Relaxed point defects in Ca2SiO4 (P21/c)

Each is one defect in a periodic cell, named by the atoms that it adds and removes. Nearby atoms may have rearranged, and its site needn't be the most stable one. Unless it was free, the lattice is the bulk crystal's, which may come from another functional.

One O vacancy (Ca32O63Si16), relaxed in r2SCAN:
111
Lattice="0.7588 6.7383 9.2542 -1.5176 0 -18.5085 -11.7686 -13.4765 -9.2853" pbc="T T T"
Ca -11.47 -11.165 -23.856
Ca -11.478 -10.111 -20.407
O -9.798 -8.406 -20.333
Ca -8.392 -5.671 -19.131
O -11.284 -9.999 -17.996
O -5.767 -3.279 -17.982
O -8.883 -7.879 -17.865
Ca -11.225 -7.718 -17.897
Si -10.986 -11.569 -17.791
Si -5.476 -4.846 -17.769
O -3.361 -1.14 -17.84
O -12.338 -12.352 -17.274
O -6.839 -5.608 -17.257
O -9.726 -5.066 -16.811
Ca -8.059 -3.364 -16.669
Ca -8.348 -6.712 -15.775
O -12.178 -8.42 -15.701
O -6.663 -1.681 -15.695
Ca -2.829 0.029 -15.748
O -9.57 -8.976 -15.184
O -4.063 -2.232 -15.167
Si -10.931 -8.208 -14.673
Si -5.426 -1.469 -14.652
Ca -10.702 -11.166 -14.584
O -7.533 -4.529 -14.583
O -10.636 -6.642 -14.462
Ca -5.19 -4.423 -14.544
O -2.05 2.221 -14.543
O -5.134 0.093 -14.419
O -8.172 -6.832 -13.352
Ca -8.1 -2.318 -13.276
O -2.655 -0.095 -13.33
O -11.257 -8.952 -13.24
O -5.754 -2.225 -13.225
Si -7.869 -5.265 -13.149
Si -2.364 1.471 -13.112
O -9.233 -4.49 -12.653
O -3.728 2.235 -12.6
Ca -10.446 -6.742 -12.054
O -6.63 -5.051 -12.108
O -1.12 1.687 -12.081
Ca -4.944 -0.019 -12.017
Ca -10.713 -10.158 -11.211
O -9.063 -8.441 -11.052
Ca -5.225 -3.385 -11.139
O -3.506 -1.735 -11.048
O -6.43 -1.131 -10.546
O -0.935 5.614 -10.546
O -9.905 -5.578 -9.969
Si -7.799 -1.889 -10.041
Si -2.291 4.85 -10.018
Ca -7.57 -5.676 -9.917
O -4.386 1.14 -9.941
Ca -2.046 1.063 -9.89
O -7.503 -3.454 -9.824
O -1.993 3.286 -9.803
Ca -10.472 -7.827 -8.666
O -5.017 -3.278 -8.73
O -8.156 -7.917 -8.595
O -2.625 -1.147 -8.582
Ca -4.969 -1.05 -8.634
Si -10.267 -11.396 -8.537
Si -4.726 -4.845 -8.515
O -11.597 -12.302 -7.997
O -6.093 -5.619 -8.028
O -8.978 -5.048 -7.507
O -3.473 1.681 -7.478
Ca -7.313 -3.347 -7.419
Ca -1.805 3.399 -7.403
O -11.383 -8.444 -6.518
Ca -7.585 -6.726 -6.527
Ca -2.07 0.014 -6.508
O -5.91 -1.684 -6.429
O -8.8 -8.98 -5.928
O -3.305 -2.236 -5.889
Si -10.172 -8.218 -5.439
Si -4.672 -1.469 -5.388
O -6.77 -4.525 -5.337
Ca -4.437 -4.426 -5.257
O -1.28 2.219 -5.319
O -9.895 -6.65 -5.224
O -4.378 0.095 -5.172
O -7.414 -6.834 -4.13
O -1.89 -0.098 -4.109
O -10.52 -8.961 -4.013
Ca -7.344 -2.318 -4.025
O -5.003 -2.217 -3.958
Ca -1.837 4.419 -4.008
Si -7.105 -5.273 -3.908
Si -1.608 1.469 -3.891
O -8.472 -4.499 -3.416
O -2.971 2.231 -3.378
O -5.872 -5.062 -2.863
O -0.369 1.692 -2.856
Ca -9.697 -6.748 -2.809
Ca -4.183 -0.004 -2.768
Ca -4.471 -3.394 -1.871
O -2.79 -1.682 -1.786
O -5.694 -1.098 -1.278
O -0.155 5.631 -1.256
Si -7.042 -1.896 -0.78
O -9.224 -5.521 -0.728
O -3.606 1.163 -0.69
Si -1.507 4.845 -0.748
O -6.706 -3.454 -0.585
Ca -1.243 1.068 -0.629
O -1.109 3.303 -0.492
Ca -4.187 -1.053 0.617
O -2.748 1.68 1.801
Ca -1.1 3.362 1.906
Ca -1.088 4.42 5.29
